Relaxed structures from a DFT study of Te on Zr's site at the I2 stacking fault on (0001) in Zr (P63/mmc)

They can include metastable forms and reference structures, such as a clean host or a free molecule. Learned potentials proposed many of the starting structures, and made any amorphous part.

A guest at one site (TeZr119), relaxed in r2SCAN:
120
Lattice="9.7341 -5.62 0 0 11.24 0 -1.6224 -0.9367 25.819" pbc="T T T"
Zr 6.492 -3.749 2.555
Zr 1.619 -0.937 2.573
Zr 4.866 -0.932 2.561
Zr 8.105 -0.94 2.56
Zr -0.002 1.871 2.573
Zr 3.24 1.87 2.555
Zr 6.492 1.869 2.56
Zr 1.625 4.68 2.561
Zr 4.865 4.688 2.56
Zr 8.111 4.683 2.574
Zr -0.001 7.497 2.555
Zr 3.239 7.489 2.56
Zr 4.855 -2.804 5.12
Zr 8.111 -2.812 5.137
Zr 3.245 0.002 5.138
Zr 6.488 -0.001 5.145
Zr 1.624 2.809 5.138
Zr 4.878 2.816 5.12
Zr 8.112 2.808 5.139
Zr -0.001 5.607 5.12
Zr 3.243 5.619 5.145
Zr 6.488 5.621 5.139
Zr 1.62 8.43 5.137
Zr 0 0 5.161
Zr 6.448 -3.728 7.689
Zr 8.109 -0.969 7.72
Zr 1.591 -0.924 7.74
Zr 4.834 -0.928 7.721
Zr -0.005 1.84 7.74
Zr 3.28 1.894 7.691
Zr 6.509 1.888 7.721
Zr 1.613 4.65 7.721
Zr 4.89 4.693 7.721
Zr 8.133 4.695 7.741
Zr -0.005 7.448 7.689
Zr 3.215 7.507 7.72
Zr 8.127 -2.852 10.303
Zr 4.869 -2.817 10.302
Te -0.003 -0.002 10.33
Zr 3.193 0 10.303
Zr 6.484 -0.003 10.294
Zr 1.596 2.765 10.303
Zr 4.858 2.805 10.304
Zr 8.133 2.847 10.305
Zr -0.005 5.625 10.302
Zr 3.24 5.617 10.294
Zr 6.532 5.62 10.305
Zr 1.593 8.464 10.303
Zr 8.128 -4.688 12.879
Zr 3.302 -1.9 12.919
Zr 6.525 -1.879 12.882
Zr 1.612 0.931 12.878
Zr 4.849 0.918 12.881
Zr 8.109 0.969 12.881
Zr 3.22 3.74 12.881
Zr 6.441 3.719 12.922
Zr 0.006 3.809 12.919
Zr 4.894 6.538 12.881
Zr 1.635 6.59 12.882
Zr 0.004 9.383 12.879
Zr 6.505 -3.752 15.466
Zr 1.624 -0.934 15.467
Zr 4.878 -0.936 15.484
Zr 8.118 -0.927 15.485
Zr 0.003 1.873 15.467
Zr 3.239 1.87 15.466
Zr 6.487 1.87 15.484
Zr 1.629 4.693 15.484
Zr 4.863 4.683 15.484
Zr 8.12 4.688 15.469
Zr 0.003 7.51 15.466
Zr 3.256 7.493 15.485
Zr 8.115 -4.683 18.055
Zr 3.245 -1.87 18.072
Zr 6.49 -1.875 18.065
Zr 1.623 0.937 18.055
Zr 4.867 0.94 18.066
Zr 8.114 0.939 18.066
Zr 0.003 3.745 18.072
Zr 3.247 3.745 18.066
Zr 6.493 3.749 18.071
Zr 1.621 6.558 18.065
Zr 4.87 6.558 18.066
Zr 0.002 9.369 18.055
Zr 6.492 -3.747 20.637
Zr 1.622 -0.935 20.641
Zr 4.869 -0.935 20.641
Zr 8.114 -0.937 20.641
Zr 0.001 1.873 20.641
Zr 3.244 1.873 20.638
Zr 6.491 1.875 20.641
Zr 1.624 4.684 20.641
Zr 4.869 4.683 20.641
Zr 8.113 4.684 20.641
Zr 0.001 7.495 20.637
Zr 3.245 7.495 20.641
Zr 8.111 -4.685 23.22
Zr 3.244 -1.874 23.223
Zr 6.489 -1.875 23.221
Zr 1.622 0.936 23.219
Zr 4.866 0.937 23.221
Zr 8.111 0.936 23.219
Zr -0.001 3.746 23.223
Zr 3.244 3.746 23.221
Zr 6.49 3.747 23.225
Zr 1.621 6.557 23.221
Zr 4.866 6.557 23.219
Zr -0.002 9.367 23.22
Zr 6.492 -3.748 25.797
Zr -1.621 -0.936 25.804
Zr 1.622 -0.938 25.799
Zr 4.868 -0.936 25.799
Zr 8.112 -0.934 25.799
Zr -0.001 1.874 25.799
Zr 3.245 1.873 25.798
Zr 6.489 1.875 25.799
Zr 1.623 4.684 25.799
Zr 4.868 4.683 25.799
Zr 0 7.496 25.797
Zr 3.247 7.492 25.799

A guest at one site (TeZr119), relaxed in r2SCAN:
120
Lattice="9.7341 -5.62 0 0 11.24 0 -1.6224 -0.9367 25.819" pbc="T T T"
Zr 6.49 -3.746 2.563
Zr 1.628 -0.929 2.56
Zr 4.86 -0.929 2.559
Zr 8.123 -0.943 2.556
Zr 0.009 1.875 2.56
Zr 3.242 1.872 2.583
Zr 6.48 1.873 2.559
Zr 1.626 4.673 2.559
Zr 4.862 4.675 2.559
Zr 8.097 4.675 2.554
Zr 0.001 7.494 2.563
Zr 3.245 7.506 2.556
Zr 4.873 -2.772 5.125
Zr 8.143 -2.835 5.126
Zr -0.048 -0.028 5.11
Zr 3.245 0.023 5.148
Zr 6.534 -0.028 5.113
Zr 1.642 2.799 5.148
Zr 4.848 2.799 5.147
Zr 8.08 2.784 5.125
Zr 0.036 5.606 5.125
Zr 6.451 5.606 5.125
Zr 3.243 5.673 5.113
Zr 1.616 8.47 5.126
Zr 6.485 -3.749 7.707
Zr 8.154 -0.966 7.717
Zr 1.584 -0.908 7.716
Zr 4.896 -0.91 7.716
Zr 0.005 1.826 7.716
Zr 6.474 1.825 7.715
Te 3.241 1.871 7.746
Zr 1.66 4.696 7.716
Zr 4.817 4.694 7.715
Zr 8.061 4.654 7.715
Zr -0.004 7.491 7.707
Zr 3.24 7.544 7.717
Zr 4.876 -2.771 10.305
Zr 8.137 -2.847 10.304
Zr -0.072 -0.041 10.331
Zr 3.242 0.011 10.299
Zr 6.55 -0.041 10.332
Zr 1.63 2.802 10.299
Zr 4.85 2.8 10.298
Zr 8.076 2.773 10.302
Zr 0.039 5.608 10.305
Zr 6.439 5.608 10.302
Zr 3.24 5.693 10.332
Zr 1.603 8.47 10.304
Zr 8.106 -4.684 12.906
Zr 3.249 -1.868 12.877
Zr 6.502 -1.877 12.907
Zr 1.627 0.94 12.863
Zr 4.867 0.939 12.865
Zr 8.124 0.935 12.907
Zr 0.006 3.748 12.877
Zr 3.247 3.746 12.865
Zr 6.49 3.747 12.874
Zr 1.625 6.569 12.907
Zr 4.872 6.568 12.907
Zr -0.004 9.362 12.906
Zr 6.494 -3.744 15.494
Zr 1.627 -0.929 15.471
Zr 4.872 -0.93 15.472
Zr 8.121 -0.937 15.483
Zr 0.009 1.874 15.471
Zr 3.248 1.875 15.464
Zr 6.49 1.876 15.472
Zr 1.63 4.684 15.472
Zr 4.87 4.682 15.472
Zr 8.11 4.682 15.481
Zr 0.005 7.496 15.494
Zr 3.249 7.501 15.483
Zr 8.114 -4.682 18.07
Zr 3.245 -1.871 18.064
Zr 6.489 -1.872 18.072
Zr 1.622 0.937 18.065
Zr 4.868 0.937 18.062
Zr 8.111 0.938 18.07
Zr 0.002 3.746 18.064
Zr 3.246 3.748 18.062
Zr 6.489 3.747 18.067
Zr 1.624 6.556 18.072
Zr 4.868 6.556 18.07
Zr 0.002 9.368 18.07
Zr 6.49 -3.747 20.644
Zr 1.624 -0.935 20.642
Zr 4.867 -0.934 20.64
Zr 8.115 -0.937 20.642
Zr 0.002 1.874 20.642
Zr 3.247 1.875 20.64
Zr 6.489 1.872 20.64
Zr 1.624 4.682 20.64
Zr 4.866 4.684 20.64
Zr 8.113 4.684 20.641
Zr 0 7.495 20.644
Zr 3.246 7.496 20.642
Zr 8.112 -4.683 23.222
Zr 3.244 -1.873 23.221
Zr 6.487 -1.873 23.221
Zr 1.623 0.937 23.221
Zr 4.867 0.937 23.221
Zr 8.111 0.937 23.222
Zr 0 3.746 23.221
Zr 3.246 3.747 23.221
Zr 6.491 3.747 23.22
Zr 1.622 6.554 23.221
Zr 4.867 6.556 23.222
Zr 0 9.367 23.222
Zr 3.246 -3.747 25.798
Zr 6.49 -3.746 25.799
Zr -1.62 -0.935 25.799
Zr 1.623 -0.932 25.808
Zr 4.867 -0.936 25.799
Zr 0.005 1.872 25.808
Zr 3.242 1.872 25.809
Zr 6.492 1.874 25.799
Zr -1.622 4.685 25.798
Zr 1.623 4.683 25.799
Zr 4.869 4.685 25.799
Zr 0 7.494 25.799

A guest at one site (TeZr119), relaxed in r2SCAN:
120
Lattice="9.7341 -5.62 0 0 11.24 0 -1.6224 -0.9367 25.819" pbc="T T T"
Zr 6.488 -3.747 2.557
Zr 8.137 -0.953 2.557
Zr 1.608 -0.889 2.556
Zr 4.879 -0.888 2.556
Zr 0.034 1.837 2.556
Zr 6.453 1.837 2.556
Te 3.244 1.873 2.554
Zr 1.67 4.669 2.556
Zr 4.817 4.67 2.556
Zr 8.084 4.667 2.556
Zr -0.001 7.493 2.557
Zr 3.243 7.523 2.557
Zr 4.867 -2.764 5.122
Zr 8.149 -2.837 5.122
Zr 3.242 0.025 5.128
Zr 1.643 2.796 5.128
Zr 4.843 2.796 5.128
Zr 8.07 2.783 5.123
Zr 0.04 5.597 5.122
Zr 6.445 5.597 5.123
Zr 1.618 8.476 5.122
Zr -0.05 -0.029 5.155
Zr 6.534 -0.028 5.156
Zr 3.243 5.673 5.156
Zr 6.483 -3.749 7.699
Zr 1.624 -0.932 7.718
Zr 4.85 -0.932 7.72
Zr 8.117 -0.946 7.716
Zr 0.005 1.872 7.718
Zr 3.239 1.87 7.711
Zr 6.472 1.875 7.719
Zr 1.618 4.666 7.72
Zr 4.86 4.668 7.719
Zr 8.096 4.674 7.716
Zr -0.005 7.489 7.699
Zr 3.24 7.503 7.716
Zr 4.863 -2.823 10.299
Zr 8.099 -2.809 10.297
Zr 0.004 0.002 10.31
Zr 3.241 -0.002 10.298
Zr 6.476 0.001 10.309
Zr 1.619 2.808 10.298
Zr 4.861 2.806 10.299
Zr 8.114 2.81 10.298
Zr -0.013 5.622 10.299
Zr 3.239 5.608 10.309
Zr 6.491 5.622 10.298
Zr 1.617 8.418 10.297
Zr 8.115 -4.679 12.891
Zr 3.249 -1.872 12.889
Zr 6.495 -1.873 12.893
Zr 1.627 0.94 12.9
Zr 4.872 0.939 12.898
Zr 8.118 0.94 12.893
Zr 3.249 3.749 12.898
Zr 0.003 3.75 12.889
Zr 6.496 3.751 12.893
Zr 1.626 6.561 12.893
Zr 4.873 6.56 12.893
Zr 0.005 9.368 12.891
Zr 6.496 -3.745 15.483
Zr 1.629 -0.935 15.482
Zr 4.871 -0.935 15.48
Zr 8.118 -0.933 15.481
Zr 0.005 1.879 15.482
Zr 3.251 1.877 15.488
Zr 6.496 1.877 15.482
Zr 1.626 4.686 15.48
Zr 4.873 4.687 15.482
Zr 8.12 4.688 15.48
Zr 0.005 7.499 15.483
Zr 3.251 7.497 15.481
Zr 8.113 -4.682 18.071
Zr 3.247 -1.874 18.069
Zr 6.491 -1.871 18.069
Zr 1.624 0.937 18.069
Zr 4.87 0.938 18.07
Zr 8.114 0.939 18.071
Zr 0.001 3.749 18.069
Zr 3.248 3.749 18.07
Zr 6.493 3.749 18.067
Zr 1.625 6.557 18.069
Zr 4.87 6.557 18.071
Zr 0.002 9.367 18.071
Zr 6.487 -3.745 20.645
Zr 1.623 -0.934 20.648
Zr 4.868 -0.935 20.64
Zr 8.111 -0.932 20.644
Zr 0.003 1.873 20.648
Zr 3.244 1.873 20.65
Zr 6.495 1.874 20.645
Zr 1.624 4.683 20.64
Zr 4.871 4.687 20.645
Zr 8.114 4.685 20.64
Zr 0 7.491 20.645
Zr 3.248 7.491 20.644
Zr 8.119 -4.683 23.221
Zr 3.24 -1.867 23.22
Zr 6.506 -1.882 23.221
Zr 1.621 0.936 23.23
Zr 4.861 0.937 23.221
Zr 8.113 0.937 23.237
Zr 0.003 3.739 23.22
Zr 3.242 3.741 23.221
Zr 6.473 3.737 23.221
Zr 1.623 6.575 23.221
Zr 4.868 6.557 23.237
Zr 0.003 9.372 23.221
Zr 6.528 -3.771 25.803
Zr 3.248 -3.701 25.802
Zr 4.913 -0.963 25.772
Zr 1.622 -0.912 25.796
Zr 6.452 1.848 25.802
Zr 0.021 1.86 25.796
Zr 3.224 1.861 25.797
Zr -1.581 4.664 25.802
Zr 1.622 4.736 25.772
Zr 4.827 4.663 25.802
Zr 8.065 4.656 25.771
Zr -0.002 7.539 25.803

A guest at one site (TeZr119), relaxed in r2SCAN:
120
Lattice="9.7341 -5.62 0 0 11.24 0 -1.6224 -0.9367 25.819" pbc="T T T"
Zr 6.442 -3.72 2.581
Zr 8.109 -0.982 2.551
Zr 1.601 -0.926 2.558
Zr 4.828 -0.913 2.55
Zr -0.001 1.849 2.558
Zr 3.292 1.9 2.581
Zr 6.529 1.893 2.551
Zr 1.623 4.638 2.55
Zr 4.904 4.707 2.551
Zr 8.13 4.694 2.556
Zr -0.001 7.439 2.581
Zr 3.204 7.513 2.551
Zr 4.85 -2.803 5.129
Zr 8.115 -2.817 5.13
Zr 0 0 5.12
Zr 3.236 -0.001 5.129
Zr 6.487 -0.001 5.114
Zr 1.617 2.803 5.129
Zr 4.882 2.819 5.13
Zr 8.114 2.815 5.129
Zr -0.002 5.601 5.129
Zr 3.242 5.619 5.114
Zr 6.495 5.619 5.129
Zr 1.618 8.436 5.13
Zr 6.486 -3.75 7.719
Zr 1.616 -0.939 7.708
Zr 4.868 -0.939 7.714
Zr 8.104 -0.935 7.715
Zr -0.005 1.869 7.708
Zr 3.239 1.87 7.717
Zr 6.482 1.866 7.715
Zr 1.62 4.685 7.714
Zr 4.857 4.681 7.715
Zr 8.109 4.682 7.707
Zr -0.005 7.492 7.719
Zr 3.242 7.486 7.715
Zr 4.864 -2.814 10.304
Zr 8.109 -2.811 10.304
Zr -0.006 -0.004 10.305
Zr 3.242 -0.004 10.301
Zr 6.485 -0.003 10.303
Zr 1.617 2.809 10.301
Zr 4.859 2.805 10.303
Zr 8.104 2.807 10.303
Zr -0.005 5.62 10.304
Zr 3.24 5.618 10.303
Zr 6.483 5.615 10.303
Zr 1.62 8.428 10.304
Zr 8.116 -4.68 12.895
Zr 3.25 -1.87 12.894
Zr 6.495 -1.869 12.894
Zr 1.626 0.939 12.891
Zr 4.872 0.939 12.894
Zr 8.117 0.941 12.894
Zr 0.006 3.749 12.894
Zr 3.249 3.75 12.894
Zr 6.494 3.749 12.896
Zr 1.629 6.56 12.894
Zr 4.874 6.559 12.894
Zr 0.005 9.369 12.895
Zr 6.493 -3.742 15.482
Zr 1.629 -0.932 15.481
Zr 4.872 -0.933 15.483
Zr 8.118 -0.934 15.482
Zr 0.007 1.877 15.481
Zr 3.25 1.876 15.481
Zr 6.492 1.873 15.482
Zr 1.628 4.685 15.483
Zr 4.868 4.686 15.482
Zr 8.116 4.686 15.48
Zr 0.006 7.494 15.482
Zr 3.25 7.497 15.482
Zr 8.113 -4.683 18.076
Zr 3.25 -1.873 18.072
Zr 6.489 -1.869 18.072
Zr 1.622 0.937 18.068
Zr 4.867 0.934 18.073
Zr 8.113 0.939 18.069
Zr 3.242 3.748 18.073
Zr 6.492 3.748 18.077
Zr 0.003 3.751 18.072
Zr 1.626 6.554 18.072
Zr 4.87 6.557 18.069
Zr 0.001 9.368 18.076
Zr 6.495 -3.752 20.643
Zr 8.111 -0.954 20.642
Zr 1.617 -0.937 20.643
Zr -0.003 1.869 20.643
Zr 3.261 1.883 20.642
Zr 6.493 1.88 20.642
Zr 4.875 4.683 20.642
Zr 8.115 4.685 20.65
Zr -0.002 7.501 20.643
Zr 3.229 7.502 20.642
Zr 4.868 -0.938 20.657
Zr 1.622 4.684 20.657
Zr 8.112 -4.708 23.219
Zr 6.486 -1.919 23.227
Zr 3.206 -1.849 23.227
Zr 8.112 0.884 23.198
Zr 1.669 0.964 23.197
Zr 4.908 0.957 23.226
Zr 0.002 3.701 23.227
Zr 3.282 3.772 23.226
Zr 6.511 3.759 23.22
Zr 1.581 6.576 23.227
Zr 4.821 6.583 23.198
Zr -0.021 9.379 23.219
Zr 6.477 -3.795 25.798
Zr 3.218 -3.731 25.796
Zr 1.587 -0.901 25.798
Zr 4.867 -0.937 25.797
Zr 0.013 1.825 25.798
Zr 3.272 1.889 25.797
Zr 6.538 1.886 25.797
Zr -1.622 4.652 25.796
Zr 1.622 4.683 25.797
Zr 4.902 4.72 25.797
Te 8.111 4.683 25.798
Zr -0.049 7.507 25.798
